Relaxed crystal structures

Mg2AlSiSe4 (P-3m1), relaxed in HSE06:
{"group": "P-3m1", "cell": {"a": 3.918, "c": 27.998}, "sites": [["Si", "2d", "1/3", "2/3", 0.0129], ["Se", "2d", "1/3", "2/3", 0.0945], ["Mg", "2c", 0, 0, 0.1438], ["Se", "2d", "2/3", "1/3", 0.2005], ["Mg", "2d", "1/3", "2/3", 0.2571], ["Se", "2c", 0, 0, 0.3071], ["Al", "2c", 0, 0, 0.3889], ["Se", "2d", "2/3", "1/3", 0.4259]]}

Y2AlSiSe4 (P-3m1), relaxed in HSE06:
{"group": "P-3m1", "cell": {"a": 4.01, "c": 32.682}, "sites": [["Si", "2d", "1/3", "2/3", 0.011], ["Al", "2d", "1/3", "2/3", 0.0854], ["Se", "2c", 0, 0, 0.1158], ["Se", "2d", "1/3", "2/3", 0.2355], ["Y", "2d", "2/3", "1/3", 0.2791], ["Se", "2c", 0, 0, 0.3374], ["Y", "2d", "1/3", "2/3", 0.3957], ["Se", "2d", "2/3", "1/3", 0.4394]]}

Sc2AlSiSe4 (P-3m1), relaxed in HSE06:
{"group": "P-3m1", "cell": {"a": 3.846, "c": 32.254}, "sites": [["Si", "2d", "1/3", "2/3", 0.0122], ["Al", "2d", "1/3", "2/3", 0.0876], ["Se", "2c", 0, 0, 0.1212], ["Se", "2d", "1/3", "2/3", 0.2435], ["Sc", "2d", "2/3", "1/3", 0.285], ["Se", "2c", 0, 0, 0.3405], ["Sc", "2d", "1/3", "2/3", 0.396], ["Se", "2d", "2/3", "1/3", 0.4375]]}

Al2HfSiSe4 (P-3m1), relaxed in HSE06:
{"group": "P-3m1", "cell": {"a": 3.785, "c": 35.104}, "sites": [["Si", "2d", "1/3", "2/3", 0.0116], ["Al", "2d", "1/3", "2/3", 0.0809], ["Se", "2c", 0, 0, 0.1126], ["Se", "2d", "1/3", "2/3", 0.2286], ["Hf", "2c", 0, 0, 0.2728], ["Se", "2d", "2/3", "1/3", 0.317], ["Se", "2d", "1/3", "2/3", 0.4313], ["Al", "2c", 0, 0, 0.4634]]}

ScAl2SiSe4 (P-3m1), relaxed in HSE06:
{"group": "P-3m1", "cell": {"a": 3.852, "c": 32.607}, "sites": [["Si", "2d", "1/3", "2/3", 0.012], ["Al", "2d", "1/3", "2/3", 0.0866], ["Se", "2c", 0, 0, 0.1196], ["Se", "2d", "1/3", "2/3", 0.2466], ["Al", "2d", "2/3", "1/3", 0.2791], ["Se", "2d", "2/3", "1/3", 0.3493], ["Sc", "2c", 0, 0, 0.4008], ["Se", "2d", "1/3", "2/3", 0.4418]]}

Sc2AlSiSe4 (P-3m1), relaxed in HSE06:
{"group": "P-3m1", "cell": {"a": 3.927, "c": 32.757}, "sites": [["Si", "2d", "1/3", "2/3", 0.0114], ["Al", "2d", "1/3", "2/3", 0.0857], ["Se", "2c", 0, 0, 0.1173], ["Se", "2d", "1/3", "2/3", 0.2389], ["Sc", "2d", "2/3", "1/3", 0.2761], ["Se", "2d", "2/3", "1/3", 0.3512], ["Sc", "2c", 0, 0, 0.4028], ["Se", "2d", "1/3", "2/3", 0.4423]]}

Sc2GaSiSe4 (P-3m1), relaxed in HSE06:
{"group": "P-3m1", "cell": {"a": 3.849, "c": 32.2}, "sites": [["Si", "2d", "1/3", "2/3", 0.012], ["Ga", "2d", "1/3", "2/3", 0.0867], ["Se", "2c", 0, 0, 0.1212], ["Se", "2d", "1/3", "2/3", 0.2431], ["Sc", "2d", "2/3", "1/3", 0.2844], ["Se", "2c", 0, 0, 0.3405], ["Sc", "2d", "2/3", "1/3", 0.3967], ["Se", "2d", "1/3", "2/3", 0.438]]}

Sc2AlSiSe4 (P-3m1), relaxed in HSE06:
{"group": "P-3m1", "cell": {"a": 3.839, "c": 32.64}, "sites": [["Si", "2d", "1/3", "2/3", 0.0122], ["Al", "2d", "1/3", "2/3", 0.0871], ["Se", "2d", "2/3", "1/3", 0.1206], ["Se", "2d", "1/3", "2/3", 0.2453], ["Sc", "2d", "2/3", "1/3", 0.2862], ["Se", "2c", 0, 0, 0.3417], ["Sc", "2d", "2/3", "1/3", 0.3972], ["Se", "2d", "1/3", "2/3", 0.4381]]}

Tm2GaSiSe4 (P-3m1), relaxed in HSE06:
{"group": "P-3m1", "cell": {"a": 3.965, "c": 32.68}, "sites": [["Si", "2d", "1/3", "2/3", 0.011], ["Ga", "2d", "1/3", "2/3", 0.0847], ["Se", "2c", 0, 0, 0.117], ["Se", "2d", "1/3", "2/3", 0.2364], ["Tm", "2d", "2/3", "1/3", 0.279], ["Se", "2c", 0, 0, 0.3376], ["Tm", "2d", "2/3", "1/3", 0.3962], ["Se", "2d", "1/3", "2/3", 0.4388]]}

Tm2GaSiSe4 (P-3m1), relaxed in r2SCAN:
{"group": "P-3m1", "cell": {"a": 3.963, "c": 31.35}, "sites": [["Si", "2d", "1/3", "2/3", 0.0115], ["Ga", "2d", "1/3", "2/3", 0.0881], ["Se", "2c", 0, 0, 0.1218], ["Se", "2d", "1/3", "2/3", 0.2324], ["Tm", "2d", "2/3", "1/3", 0.2769], ["Se", "2c", 0, 0, 0.3379], ["Tm", "2d", "2/3", "1/3", 0.3988], ["Se", "2d", "1/3", "2/3", 0.4433]]}
